Relaxed structures from a DFT study of these cases:
- an O vacancy with added F near the interface of amorphous SiO2 on amorphous InGaZnO4
- an O vacancy near the interface of amorphous SiO2 on amorphous InGaZnO4

They can include metastable forms and reference structures, such as a clean host or a free molecule. Learned potentials proposed many of the starting structures, and made any amorphous part.

A periodic cell (FGa20In20O149Si35Zn20, charge +1), relaxed in r2SCAN:
245
Lattice="11 0 0 0 11 0 0 0 26.3236" pbc="T T T"
Si 9.313 10.064 0.095
O 4.713 10.262 0.121
O 7.619 9.982 0.185
O 9.796 0.528 0.438
O 6.712 1.872 0.443
O 1.581 7.46 0.511
Zn 8.826 2.083 0.609
O 4.665 3.752 0.584
Zn 0.453 5.765 0.564
Ga 6.254 0.134 0.75
O 2.23 2.462 0.734
O 2.014 10.337 0.739
In 5.46 5.798 0.933
O 9.551 5.988 0.976
O 6.673 7.475 1.141
O 10.006 9.021 1.154
Ga 0.944 8.719 1.846
Zn 3.094 3.909 1.901
In 8.66 7.543 1.88
In 1.646 0.927 2.041
O 1.248 4.86 2.135
F 8.693 3.253 2.173
O 6.041 10.729 2.522
O 4.362 5.411 2.689
Zn 4.582 9.389 2.654
O 2.781 8.526 2.827
O 10.944 1.841 2.87
O 10.993 7.496 3.054
O 0.714 10.212 3.127
O 3.405 0.145 3.232
O 5.814 2.787 3.207
Ga 0.502 3.524 3.179
Zn 7.696 2.438 3.58
O 2.33 2.881 3.568
Zn 3.715 7.014 3.738
O 8.18 8.506 3.651
Ga 5.58 4.512 3.817
O 7.079 5.573 3.889
Zn 0.867 6.023 3.923
Zn 7.41 10.212 3.898
In 5.089 1.051 4.086
Ga 2.262 9.937 4.126
O 8.48 0.815 4.245
O 5.181 8.221 4.259
O 10.605 4.46 4.527
In 10.582 0.635 4.604
In 9.985 8.204 4.757
O 2.488 6.167 4.948
Zn 6.872 7.358 4.879
Ga 2.53 2.212 5.282
In 8.552 4.894 5.292
O 6.194 10.792 5.34
O 1.665 0.583 5.366
O 7.348 3.166 5.53
O 4.795 4.567 5.474
O 2.658 9.07 5.671
O 10.448 9.897 5.739
O 4.23 1.833 5.842
O 8.66 6.904 5.782
Zn 5.031 9.241 6.012
O 0.241 7.043 6.061
O 10.133 1.884 6.281
Ga 3.206 5.017 6.32
In 7.969 1.25 6.394
O 1.924 3.589 6.421
Zn 10.934 3.658 6.494
Ga 1.941 7.566 6.508
Ga 5.696 3.582 6.791
O 6.269 7.924 6.952
O 9.479 4.784 7.264
In 2.012 10.505 7.253
O 3.073 6.442 7.446
Ga 10.037 6.634 7.461
O 6.143 1.866 7.555
Zn 10.042 9.845 7.644
O 4.251 10.139 7.577
O 8.156 10.558 7.585
Ga 4.537 0.959 7.678
O 6.654 4.954 7.668
O 4.072 3.927 7.922
Ga 7.528 8.852 7.92
O 2.763 1.3 8.128
O 1.581 8.633 8.149
O 9.235 8.126 8.223
Zn 10.37 1.655 8.383
O 8.511 2.244 8.43
Ga 2.421 3.067 8.441
Zn 5.705 6.63 8.414
O 0.335 0.005 8.455
Ga 7.991 4.053 8.617
O 0.397 6.151 8.731
O 0.555 3.258 8.753
Ga 6.854 1.469 9.386
In 2.298 6.987 9.401
O 4.363 7.644 9.505
O 5.061 0.726 9.639
O 6.856 9.05 9.637
Ga 10.792 4.705 9.664
In 4.779 9.621 9.776
O 6.65 3.296 9.91
Zn 4.865 4.117 9.874
O 8.96 4.95 9.916
Zn 0.932 9.672 9.997
O 3.135 3.045 10.234
O 6.263 6.077 10.436
O 3.472 5.57 10.579
O 2.853 10.146 10.725
O 7.674 0.696 10.837
O 10.311 10.361 10.836
In 8.366 9.64 10.942
In 3.134 1.149 10.993
O 1.387 8.024 11.079
Ga 7.923 5.854 11.227
O 0.534 4.996 11.325
Ga 4.766 6.738 11.334
O 9.754 2.539 11.403
Zn 2.36 4.278 11.529
O 8.952 7.316 11.665
Ga 10.566 0.922 11.826
In 7.723 2.642 11.826
O 1.263 1.633 11.956
O 4.761 8.52 12.036
O 5.684 2.51 12.327
In 0.144 6.925 12.356
Zn 10.545 3.859 12.608
O 7.61 4.639 12.579
In 2.697 8.947 12.739
O 7.581 9.489 12.864
O 3.587 1.117 13.062
O 4.565 5.73 13.075
O 9.912 0.073 13.395
O 2.187 6.878 13.385
Si 5.096 1.545 13.53
O 2.447 4.179 13.455
Ga 5.751 9.204 13.536
O 5.916 0.142 13.647
O 10.231 5.519 13.646
Zn 8.509 7.894 13.568
O 10.406 8.411 13.682
O 1.361 10.191 13.733
Zn 7.896 0.205 13.791
In 5.958 4.231 13.899
Si 3.111 5.631 13.897
In 1.883 2.051 13.992
O 8.198 2.109 14.009
O 10.836 2.7 14.131
Si 10.829 9.91 14.129
O 6.619 7.741 14.384
O 4.066 9.213 14.506
O 5.097 2.545 14.772
Si 9.448 2.564 14.972
Si 9.747 5.468 15.191
O 8.641 6.666 15.401
O 9.068 4.043 15.525
O 6.354 5.297 15.544
O 3.415 5.643 15.484
Si 6.984 6.736 15.62
O 10.364 10.048 15.691
O 2.098 2.038 15.968
O 0.019 5.691 16.145
Si 4.036 9.692 16.076
O 9.706 1.563 16.212
O 5.373 10.581 16.265
O 7.887 10.77 16.439
O 2.726 10.529 16.483
Si 9.493 0.019 16.643
Si 3.581 5.108 17.013
O 6.628 7.422 17.035
Si 2.456 1.011 17.129
O 4.393 3.736 17.067
O 4.189 8.461 17.099
Si 6.502 0.176 17.233
O 6.305 1.774 17.385
O 2.081 4.934 17.624
Si 0.568 5.501 17.641
Si 4.957 2.516 17.934
Si 5.236 7.501 17.87
O 3.778 1.41 18
O 4.438 6.109 17.964
O 1.248 0.938 18.202
O 9.905 10.762 18.173
O 0.56 6.982 18.302
O 10.584 4.534 18.501
O 6.46 10.518 18.715
Si 10.908 0.703 19.041
O 10.059 2.058 19.299
O 5.715 8.067 19.321
O 5.357 3.067 19.416
O 2.598 8.089 19.619
Si 1.151 7.365 19.74
Si 10.336 3.566 19.77
Si 5.856 9.593 19.889
O 4.333 9.959 20.332
O 0.278 0.017 20.448
O 3.118 3.987 20.417
O 0.162 8.381 20.518
O 1.343 6.014 20.599
O 0.648 3.498 20.701
Si 4.699 3.835 20.656
O 9.115 4.104 20.722
O 5.255 5.35 20.852
Si 3.33 8.818 20.874
Si 1.779 4.551 21.094
O 6.716 9.745 21.245
Si 0.608 9.718 21.331
O 2.178 9.574 21.722
O 4.058 7.655 21.762
O 4.953 3.011 22.029
Si 5.021 6.392 22.063
Si 8.825 3.937 22.301
O 6.494 6.934 22.413
O 7.531 3.021 22.563
O 1.948 4.662 22.695
O 10.82 9.827 22.719
O 6.054 0.813 22.843
O 8.907 8.021 22.837
Si 6.734 10.346 22.765
Si 6.093 2.408 22.991
O 10.143 3.367 23.044
O 8.555 5.382 23.067
O 8.313 10.588 23.095
Si 7.862 6.866 23.219
O 4.397 5.543 23.332
Si 9.426 9.466 23.397
O 6.061 9.366 23.843
Si 2.954 5.015 23.888
O 5.764 2.826 24.533
Si 10.587 3.407 24.604
O 2.386 6.282 24.74
O 3.011 3.648 24.787
O 7.58 6.922 24.829
O 0.759 2.324 24.857
O 2.872 9.026 25.044
O 9.676 9.409 24.986
O 2.991 0.868 25.127
O 10.922 4.913 25.153
Si 2.281 2.332 25.425
O 9.176 3.148 25.405
In 8.719 5.256 25.594
In 6.197 8.435 25.624
Si 2.781 7.524 25.7
Si 3.136 10.413 25.876
Si 5.956 3.189 26.091
O 4.334 7.247 26.192
O 6.891 4.526 26.289

A periodic cell (FGa20In20O149Si35Zn20, net moment 1 μB), relaxed in r2SCAN:
245
Lattice="11 0 0 0 11 0 0 0 26.3236" pbc="T T T"
O 4.751 10.316 0.028
Si 9.311 10.037 0.127
O 7.619 9.991 0.157
O 6.737 1.894 0.388
Zn 8.751 2 0.382
O 9.783 0.501 0.516
O 1.543 7.486 0.502
O 4.654 3.749 0.56
Zn 0.459 5.8 0.584
Ga 6.261 0.152 0.733
O 2.179 2.524 0.719
O 2.102 10.449 0.787
In 5.411 5.813 0.933
O 9.548 5.91 1.068
O 6.684 7.459 1.134
O 9.98 8.969 1.169
Ga 0.908 8.697 1.92
Zn 3.024 3.883 1.977
In 8.651 7.494 1.975
In 1.887 1.002 2.179
F 9.045 3.196 2.158
O 1.092 4.764 2.195
O 6.058 10.793 2.493
O 4.299 5.406 2.672
Zn 4.627 9.364 2.711
O 2.691 8.446 2.83
Ga 10.786 3.651 2.896
O 5.987 2.864 3.132
O 10.927 7.467 3.102
O 0.728 10.239 3.132
O 0.31 1.962 3.174
O 3.511 10.922 3.303
O 3.077 2.531 3.443
Zn 7.767 2.434 3.62
Zn 3.664 6.994 3.742
O 8.159 8.541 3.709
Ga 5.559 4.538 3.787
O 7.04 5.633 3.916
Zn 7.4 10.279 3.873
In 5.019 1.201 4
Zn 0.786 5.944 3.974
Ga 2.247 9.841 4.143
O 8.574 0.818 4.215
O 5.136 8.217 4.259
O 10.326 4.512 4.479
In 10.652 0.607 4.66
In 9.956 8.2 4.827
O 2.434 6.143 4.942
Zn 6.833 7.41 4.904
Ga 2.582 2.229 5.207
O 6.165 10.896 5.278
O 1.752 0.587 5.369
In 8.371 4.948 5.443
O 4.775 4.581 5.451
O 7.297 3.119 5.562
O 2.661 9.024 5.703
O 10.631 9.845 5.797
O 4.285 1.905 5.917
O 8.606 6.966 5.899
Zn 5.033 9.313 5.978
O 0.212 6.982 6.095
O 10.114 1.854 6.31
O 1.867 3.584 6.275
Ga 3.17 4.996 6.297
In 7.934 1.212 6.395
Zn 10.874 3.646 6.368
Ga 1.911 7.539 6.523
Ga 5.621 3.486 6.741
O 6.213 7.925 6.942
In 1.985 10.493 7.24
O 9.47 4.761 7.301
O 3.053 6.411 7.449
Ga 10.021 6.62 7.516
O 8.188 10.461 7.46
O 6.143 1.814 7.625
O 6.623 4.891 7.623
O 4.245 10.136 7.581
Ga 4.513 0.952 7.683
Zn 10.056 9.808 7.671
O 4.012 3.913 7.908
Ga 7.527 8.795 7.896
O 2.746 1.276 8.167
O 1.57 8.616 8.17
Zn 5.642 6.588 8.35
O 9.231 8.107 8.319
Zn 10.369 1.652 8.361
O 8.497 2.204 8.459
Ga 2.404 3.04 8.467
O 0.332 10.996 8.479
Ga 7.964 4.012 8.614
O 0.562 3.244 8.75
O 0.38 6.14 8.776
Ga 6.819 1.456 9.429
In 2.287 6.963 9.407
O 4.354 7.62 9.501
O 6.844 9.08 9.601
O 5.027 0.709 9.696
Ga 10.778 4.668 9.667
In 4.763 9.601 9.749
O 6.628 3.292 9.928
Zn 4.846 4.112 9.861
O 8.943 4.899 9.929
Zn 0.937 9.653 9.991
O 3.138 3.031 10.254
O 6.265 6.072 10.418
O 3.472 5.555 10.589
O 2.846 10.117 10.747
O 7.672 0.688 10.869
In 8.37 9.612 10.899
O 10.316 10.329 10.855
In 3.151 1.123 10.991
O 1.383 8.004 11.089
Ga 7.917 5.842 11.214
O 0.532 4.971 11.33
Ga 4.773 6.728 11.318
O 9.768 2.521 11.414
Zn 2.359 4.263 11.537
O 8.955 7.296 11.659
Ga 10.576 0.899 11.818
In 7.737 2.66 11.819
O 1.274 1.605 11.965
O 4.763 8.498 12.041
In 0.135 6.908 12.346
O 5.704 2.507 12.352
Zn 10.563 3.838 12.615
O 7.606 4.645 12.588
In 2.695 8.93 12.727
O 7.575 9.472 12.824
O 3.602 1.108 13.072
O 4.569 5.722 13.081
O 9.926 0.064 13.404
O 2.184 6.867 13.393
Si 5.109 1.536 13.544
O 2.454 4.169 13.468
Zn 8.507 7.891 13.548
Ga 5.758 9.197 13.523
O 10.228 5.503 13.644
O 5.932 0.133 13.657
Zn 7.911 0.209 13.693
O 10.401 8.396 13.687
O 1.368 10.165 13.755
In 5.956 4.224 13.899
Si 3.115 5.627 13.898
In 1.895 2.034 13.991
O 8.212 2.104 14.008
O 10.852 2.692 14.146
Si 10.831 9.891 14.136
O 6.64 7.752 14.399
O 4.079 9.213 14.508
O 5.105 2.534 14.789
Si 9.458 2.551 14.975
Si 9.754 5.457 15.188
O 8.652 6.652 15.415
O 9.083 4.031 15.537
O 6.354 5.3 15.544
O 3.42 5.654 15.488
Si 6.998 6.732 15.624
O 10.364 10.03 15.699
O 2.106 2.031 15.971
O 0.037 5.692 16.128
Si 4.052 9.694 16.073
O 9.713 1.551 16.216
O 5.377 10.597 16.273
O 2.74 10.525 16.493
O 7.894 10.759 16.474
Si 9.499 0.008 16.648
Si 3.593 5.124 17.014
O 6.649 7.413 17.046
Si 2.472 1.01 17.131
O 4.394 3.746 17.065
O 4.213 8.465 17.098
Si 6.509 0.188 17.238
O 6.319 1.789 17.386
O 2.094 4.959 17.633
Si 0.579 5.52 17.627
Si 4.967 2.529 17.927
Si 5.256 7.508 17.874
O 3.793 1.418 18
O 4.453 6.117 17.972
O 1.274 0.936 18.215
O 9.929 10.761 18.177
O 0.558 7.008 18.28
O 10.592 4.554 18.482
O 6.456 10.544 18.726
Si 10.923 0.712 19.039
O 10.08 2.074 19.279
O 5.729 8.084 19.325
O 5.363 3.09 19.406
O 2.594 8.122 19.598
Si 10.348 3.583 19.75
Si 1.15 7.394 19.717
Si 5.864 9.611 19.896
O 4.341 9.974 20.337
O 3.129 4.022 20.417
O 0.277 0.043 20.458
O 0.161 8.407 20.501
O 1.345 6.042 20.571
O 0.659 3.526 20.683
Si 4.71 3.856 20.65
O 9.117 4.119 20.684
O 5.278 5.365 20.853
Si 3.328 8.834 20.862
Si 1.784 4.585 21.083
O 6.732 9.775 21.245
Si 0.608 9.736 21.33
O 4.048 7.661 21.738
O 2.178 9.587 21.713
O 4.964 3.017 22.011
Si 5.025 6.414 22.057
Si 8.824 3.974 22.266
O 6.489 6.976 22.405
O 7.546 3.032 22.529
O 1.941 4.717 22.681
O 10.828 9.838 22.721
O 8.91 8.052 22.841
Si 6.75 10.363 22.772
O 6.07 0.831 22.857
Si 6.108 2.43 22.979
O 10.156 3.434 23.006
O 8.541 5.419 23.004
O 8.328 10.614 23.107
Si 7.86 6.893 23.207
O 4.397 5.57 23.322
Si 9.437 9.488 23.414
O 6.087 9.361 23.83
Si 2.943 5.071 23.884
O 5.786 2.883 24.507
Si 10.596 3.481 24.566
O 2.378 6.357 24.707
O 0.753 2.389 24.82
O 2.993 3.711 24.78
O 7.589 6.934 24.818
O 9.705 9.435 24.999
O 2.992 0.936 25.103
O 10.905 4.982 25.143
O 2.833 9.092 25.062
Si 2.268 2.388 25.425
O 9.175 3.205 25.35
In 8.711 5.308 25.634
In 6.187 8.457 25.639
Si 2.754 7.584 25.701
Si 3.148 10.487 25.876
Si 5.951 3.226 26.076
O 4.307 7.294 26.193
O 6.897 4.546 26.31

A periodic cell (FGa20In20O149Si35Zn20, charge +1), relaxed in r2SCAN:
245
Lattice="11 0 0 0 11 0 0 0 26.3236" pbc="T T T"
Si 9.307 10.042 0.125
O 4.737 10.294 0.056
O 7.614 9.978 0.166
O 6.724 1.887 0.391
Zn 8.737 1.997 0.363
O 9.762 0.502 0.547
O 1.546 7.475 0.511
O 4.655 3.757 0.559
Zn 0.447 5.799 0.578
Ga 6.255 0.143 0.728
O 2.187 2.516 0.722
O 2.082 10.429 0.79
In 5.415 5.805 0.919
O 9.531 5.919 1.048
O 6.672 7.458 1.136
O 9.986 8.971 1.159
In 8.648 7.508 1.942
Ga 0.918 8.706 1.903
Zn 3.025 3.877 1.97
In 1.88 0.998 2.173
F 9.041 3.189 2.175
O 1.077 4.756 2.193
O 6.054 10.792 2.493
O 4.309 5.406 2.665
Zn 4.618 9.37 2.702
O 2.706 8.451 2.825
Ga 10.781 3.644 2.901
O 5.983 2.854 3.129
O 10.935 7.468 3.088
O 0.729 10.236 3.129
O 0.312 1.959 3.18
O 3.504 10.927 3.297
O 3.075 2.531 3.44
Zn 7.762 2.423 3.615
Zn 3.666 6.993 3.74
O 8.161 8.543 3.679
Ga 5.553 4.527 3.783
O 7.034 5.618 3.91
Zn 7.396 10.274 3.869
In 5.014 1.196 3.997
Zn 0.779 5.942 3.967
Ga 2.245 9.843 4.141
O 8.571 0.813 4.214
O 5.142 8.216 4.251
O 10.31 4.51 4.473
In 10.651 0.603 4.658
In 9.954 8.193 4.805
O 2.432 6.134 4.926
Zn 6.835 7.408 4.885
Ga 2.581 2.223 5.204
O 6.159 10.89 5.268
O 1.752 0.58 5.365
O 4.771 4.576 5.443
O 7.3 3.113 5.543
In 8.354 4.947 5.451
O 2.662 9.017 5.694
O 10.618 9.837 5.775
O 4.287 1.903 5.907
O 8.595 6.967 5.86
Zn 5.033 9.306 5.979
O 0.207 6.976 6.074
O 10.114 1.853 6.302
O 1.861 3.585 6.252
Ga 3.165 4.994 6.29
In 7.941 1.221 6.397
Zn 10.873 3.645 6.374
Ga 1.903 7.537 6.516
Ga 5.611 3.484 6.738
O 6.218 7.926 6.941
In 1.995 10.487 7.241
O 9.471 4.767 7.282
O 3.043 6.409 7.436
O 8.197 10.456 7.429
Ga 10.032 6.615 7.507
O 6.142 1.817 7.613
O 6.631 4.889 7.597
O 4.243 10.136 7.573
Ga 4.514 0.95 7.683
Zn 10.064 9.8 7.658
O 4.005 3.912 7.895
Ga 7.528 8.803 7.896
O 2.742 1.282 8.14
O 1.553 8.612 8.15
O 9.232 8.1 8.286
Zn 10.366 1.647 8.364
O 8.495 2.211 8.445
Zn 5.657 6.598 8.361
Ga 2.4 3.039 8.464
O 0.331 10.994 8.463
Ga 7.954 4.014 8.615
O 0.556 3.249 8.729
O 0.388 6.132 8.758
Ga 6.807 1.467 9.426
In 2.285 6.971 9.399
O 4.349 7.63 9.488
O 6.852 9.095 9.598
O 5.019 0.714 9.68
Ga 10.775 4.67 9.663
In 4.766 9.605 9.767
O 6.62 3.301 9.914
Zn 4.836 4.11 9.869
O 8.94 4.92 9.905
Zn 0.926 9.665 9.999
O 3.128 3.031 10.244
O 6.262 6.084 10.397
O 3.472 5.556 10.572
O 2.839 10.126 10.733
O 10.303 10.354 10.838
O 7.662 0.696 10.852
In 8.36 9.629 10.926
In 3.137 1.129 11
O 1.377 8.01 11.074
Ga 7.914 5.85 11.205
O 0.527 4.979 11.32
Ga 4.769 6.731 11.314
O 9.757 2.536 11.399
Zn 2.354 4.27 11.531
O 8.943 7.31 11.65
Ga 10.565 0.915 11.823
In 7.728 2.648 11.833
O 1.264 1.622 11.957
O 4.762 8.511 12.022
O 5.688 2.509 12.331
In 0.133 6.918 12.344
Zn 10.55 3.852 12.609
O 7.596 4.647 12.568
In 2.692 8.938 12.732
O 7.576 9.483 12.847
O 3.59 1.114 13.069
O 4.565 5.73 13.063
O 9.911 0.071 13.396
O 2.183 6.875 13.376
Si 5.1 1.543 13.533
O 2.45 4.178 13.456
Ga 5.75 9.203 13.524
O 5.922 0.141 13.646
O 10.221 5.517 13.636
Zn 8.502 7.889 13.554
O 10.397 8.406 13.674
O 1.357 10.18 13.733
Zn 7.9 0.205 13.77
In 5.952 4.233 13.896
Si 3.112 5.634 13.889
In 1.885 2.047 13.992
O 8.203 2.113 14.007
O 10.841 2.699 14.131
Si 10.824 9.902 14.127
O 6.618 7.744 14.381
O 4.068 9.218 14.497
O 5.101 2.544 14.774
Si 9.453 2.565 14.972
Si 9.748 5.473 15.184
O 8.64 6.668 15.396
O 9.077 4.046 15.527
O 6.354 5.3 15.541
O 3.422 5.659 15.476
Si 6.985 6.739 15.617
O 10.36 10.042 15.69
O 2.094 2.044 15.969
O 0.027 5.71 16.125
Si 4.04 9.7 16.067
O 9.712 1.563 16.208
O 5.373 10.594 16.26
O 7.887 10.777 16.437
O 2.731 10.538 16.476
Si 9.494 0.02 16.639
Si 3.586 5.127 17.005
O 6.635 7.427 17.032
Si 2.46 1.018 17.127
O 4.388 3.748 17.054
O 4.197 8.47 17.09
Si 6.503 0.19 17.225
O 6.307 1.789 17.376
O 2.086 4.962 17.616
Si 0.573 5.529 17.623
Si 4.958 2.532 17.922
Si 5.244 7.514 17.866
O 3.782 1.422 17.994
O 4.446 6.121 17.962
O 1.257 0.939 18.205
O 9.908 10.773 18.171
O 0.56 7.012 18.282
O 10.585 4.562 18.479
O 6.464 10.539 18.71
Si 10.908 0.721 19.035
O 10.067 2.084 19.278
O 5.72 8.088 19.317
O 5.357 3.095 19.399
O 2.596 8.126 19.6
Si 10.34 3.593 19.747
Si 1.152 7.397 19.72
Si 5.862 9.615 19.886
O 4.341 9.984 20.326
O 3.122 4.016 20.416
O 0.264 0.047 20.451
O 0.162 8.409 20.504
Si 4.705 3.861 20.642
O 1.349 6.045 20.576
O 0.651 3.531 20.681
O 9.115 4.135 20.692
O 5.262 5.375 20.846
Si 3.328 8.847 20.859
Si 1.779 4.584 21.08
O 6.725 9.775 21.241
Si 0.605 9.743 21.323
O 4.05 7.678 21.744
O 2.177 9.604 21.707
O 4.968 3.03 22.009
Si 5.017 6.422 22.051
Si 8.826 3.975 22.27
O 6.487 6.972 22.403
O 7.552 3.031 22.537
O 1.938 4.707 22.683
O 10.824 9.845 22.717
Si 6.741 10.366 22.765
O 6.063 0.835 22.856
O 8.909 8.05 22.854
Si 6.108 2.433 22.972
O 10.16 3.435 23.008
O 8.538 5.413 23.038
O 8.318 10.614 23.106
Si 7.854 6.896 23.209
O 4.392 5.577 23.322
Si 9.435 9.495 23.407
O 6.074 9.371 23.833
Si 2.945 5.058 23.878
O 5.787 2.885 24.506
Si 10.599 3.474 24.566
O 2.377 6.331 24.726
O 0.751 2.379 24.832
O 2.999 3.695 24.776
O 7.574 6.938 24.823
O 9.705 9.456 24.996
O 2.99 0.92 25.117
O 2.83 9.075 25.067
O 10.903 4.974 25.151
O 9.174 3.203 25.349
Si 2.27 2.377 25.423
In 8.708 5.304 25.604
In 6.18 8.452 25.628
Si 2.754 7.566 25.703
Si 3.138 10.469 25.882
Si 5.949 3.223 26.071
O 4.309 7.286 26.197
O 6.904 4.538 26.32

A periodic cell (FGa20In20O149Si35Zn20, charge +1), relaxed in HSE06:
245
Lattice="11 0 0 0 11 0 0 0 26.3236" pbc="T T T"
O 4.748 10.322 0.002
Si 9.305 10.041 0.1
O 7.613 9.977 0.161
Zn 8.73 1.997 0.314
O 6.72 1.892 0.388
O 9.757 0.506 0.484
O 4.661 3.767 0.547
O 1.558 7.492 0.516
Zn 0.435 5.822 0.574
Ga 6.25 0.143 0.713
O 2.193 2.511 0.713
O 2.124 10.451 0.793
In 5.405 5.807 0.904
O 9.518 5.958 1.034
O 6.677 7.444 1.093
O 9.986 8.99 1.148
In 8.634 7.548 1.899
Ga 0.934 8.71 1.915
Zn 3.025 3.869 1.967
In 1.893 1.001 2.172
F 9.054 3.189 2.172
O 1.063 4.754 2.183
O 6.042 10.786 2.475
O 4.323 5.408 2.659
Zn 4.611 9.38 2.736
O 2.715 8.461 2.839
Ga 10.787 3.632 2.899
O 10.954 7.481 3.086
O 0.744 10.245 3.112
O 0.314 1.948 3.17
O 5.97 2.841 3.156
O 3.502 10.936 3.327
O 3.058 2.526 3.437
Zn 7.762 2.445 3.62
O 8.164 8.548 3.645
Zn 3.662 6.992 3.748
Ga 5.542 4.518 3.791
Zn 7.407 10.291 3.847
O 7.026 5.59 3.92
Zn 0.784 5.938 3.949
In 5.016 1.188 4.007
O 8.569 0.831 4.215
Ga 2.235 9.853 4.153
O 5.143 8.208 4.267
O 10.312 4.504 4.463
In 10.645 0.611 4.648
Zn 6.843 7.399 4.85
In 9.945 8.178 4.782
O 2.426 6.135 4.931
Ga 2.575 2.208 5.201
O 6.165 10.889 5.253
O 1.733 0.573 5.371
In 8.371 4.952 5.437
O 4.757 4.566 5.451
O 7.313 3.13 5.553
O 2.629 9.021 5.703
O 10.572 9.838 5.723
O 8.586 6.966 5.818
O 4.278 1.889 5.895
Zn 5.065 9.308 5.989
O 0.197 6.997 6.079
O 1.857 3.579 6.231
O 10.111 1.855 6.295
Ga 3.148 4.986 6.291
In 7.947 1.24 6.395
Zn 10.872 3.647 6.367
Ga 1.893 7.537 6.524
Ga 5.613 3.501 6.748
O 6.237 7.943 6.97
In 1.997 10.484 7.247
O 9.47 4.788 7.272
O 3.008 6.391 7.443
O 8.195 10.484 7.429
Ga 10.042 6.621 7.512
O 6.133 1.831 7.602
O 6.619 4.889 7.621
Zn 10.061 9.808 7.609
O 4.244 10.144 7.566
Ga 4.508 0.958 7.667
O 3.989 3.895 7.898
Ga 7.538 8.835 7.906
O 2.738 1.278 8.117
O 1.571 8.616 8.164
O 9.232 8.11 8.253
Zn 10.365 1.647 8.356
O 8.488 2.223 8.435
Zn 5.696 6.622 8.39
O 0.324 10.981 8.449
Ga 2.397 3.02 8.479
Ga 7.951 4.016 8.616
O 0.559 3.256 8.728
O 0.386 6.145 8.772
Ga 6.788 1.488 9.416
In 2.295 6.976 9.403
O 4.352 7.641 9.501
O 6.857 9.133 9.605
O 5.014 0.717 9.666
Ga 10.784 4.677 9.664
In 4.757 9.616 9.74
O 6.615 3.31 9.917
Zn 4.822 4.092 9.857
O 8.949 4.902 9.906
Zn 0.921 9.657 10.011
O 3.116 3.007 10.256
O 6.292 6.123 10.409
O 3.495 5.554 10.565
O 2.857 10.13 10.746
O 7.656 0.727 10.831
In 8.346 9.701 10.927
O 10.3 10.368 10.852
In 3.151 1.121 11.042
O 1.389 7.997 11.087
Ga 7.934 5.838 11.208
O 0.533 4.971 11.322
Ga 4.784 6.733 11.316
O 9.771 2.51 11.436
Zn 2.366 4.285 11.53
O 8.976 7.272 11.67
In 7.747 2.637 11.838
Ga 10.591 0.903 11.871
O 1.288 1.597 12.005
O 4.76 8.493 12.051
O 5.72 2.493 12.339
In 0.136 6.91 12.352
Zn 10.564 3.842 12.622
O 7.601 4.627 12.557
In 2.706 8.909 12.745
O 7.582 9.489 12.834
O 3.617 1.14 13.094
O 4.581 5.715 13.063
O 9.934 0.042 13.427
O 2.205 6.858 13.377
Si 5.135 1.546 13.547
O 2.475 4.175 13.457
Zn 8.515 7.892 13.539
Ga 5.763 9.197 13.532
O 5.941 0.137 13.668
O 10.248 5.501 13.652
O 10.408 8.384 13.694
O 1.374 10.125 13.749
Zn 7.918 0.19 13.821
In 5.979 4.238 13.895
Si 3.136 5.626 13.894
In 1.919 2.077 14.017
O 8.242 2.099 14.013
O 10.87 2.689 14.146
Si 10.845 9.871 14.152
O 6.663 7.766 14.406
O 4.094 9.219 14.512
O 5.152 2.557 14.775
Si 9.483 2.552 14.982
Si 9.772 5.458 15.196
O 8.668 6.649 15.409
O 9.108 4.03 15.539
O 6.375 5.314 15.524
O 3.442 5.646 15.478
Si 7.021 6.739 15.626
O 10.374 10.018 15.711
O 2.115 2.011 15.983
O 0.048 5.701 16.135
Si 4.072 9.693 16.08
O 9.743 1.545 16.212
O 5.396 10.595 16.278
O 2.762 10.518 16.503
O 7.907 10.786 16.45
Si 9.517 0.009 16.653
Si 3.607 5.126 17.009
O 6.674 7.409 17.048
Si 2.482 0.996 17.145
O 4.396 3.742 17.065
O 4.241 8.459 17.09
Si 6.522 0.193 17.242
O 6.318 1.788 17.398
O 2.108 4.977 17.622
Si 0.592 5.529 17.631
Si 4.967 2.53 17.935
Si 5.28 7.503 17.869
O 3.798 1.417 18.009
O 4.476 6.116 17.957
O 1.282 0.908 18.222
O 9.926 10.766 18.183
O 0.565 7.011 18.288
O 10.611 4.557 18.482
O 6.489 10.535 18.719
Si 10.93 0.709 19.045
O 10.101 2.078 19.272
O 5.748 8.085 19.317
O 5.356 3.096 19.41
O 2.6 8.13 19.595
Si 10.355 3.587 19.743
Si 1.161 7.397 19.721
Si 5.88 9.61 19.885
O 4.357 9.974 20.317
O 3.123 4.002 20.448
O 0.269 0.04 20.465
O 0.176 8.405 20.51
O 1.369 6.045 20.569
O 0.652 3.539 20.692
Si 4.706 3.853 20.656
O 9.116 4.113 20.671
Si 3.338 8.847 20.85
O 5.258 5.367 20.852
Si 1.781 4.588 21.091
O 6.736 9.781 21.238
Si 0.621 9.737 21.329
O 4.053 7.676 21.731
O 2.194 9.607 21.7
O 4.983 3.019 22.013
Si 5.013 6.42 22.047
Si 8.829 3.975 22.25
O 6.479 6.969 22.401
O 7.562 3.029 22.53
O 1.923 4.731 22.691
O 10.845 9.823 22.725
O 8.908 8.048 22.825
Si 6.766 10.368 22.758
O 6.088 0.834 22.864
Si 6.125 2.43 22.972
O 10.161 3.447 22.999
O 8.539 5.418 22.988
O 8.345 10.613 23.082
Si 7.859 6.891 23.182
O 4.378 5.585 23.315
Si 9.443 9.481 23.391
O 6.111 9.372 23.826
Si 2.936 5.072 23.881
O 5.805 2.885 24.503
Si 10.593 3.505 24.554
O 2.38 6.342 24.736
O 0.741 2.412 24.835
O 2.991 3.707 24.773
O 7.588 6.929 24.795
O 9.686 9.427 24.981
O 2.969 0.932 25.093
O 10.884 5.002 25.14
O 2.827 9.088 25.064
O 9.171 3.236 25.336
Si 2.261 2.388 25.415
In 8.7 5.319 25.609
In 6.193 8.447 25.604
Si 2.759 7.584 25.702
Si 3.147 10.488 25.863
Si 5.954 3.229 26.066
O 4.314 7.298 26.188
O 6.899 4.546 26.315
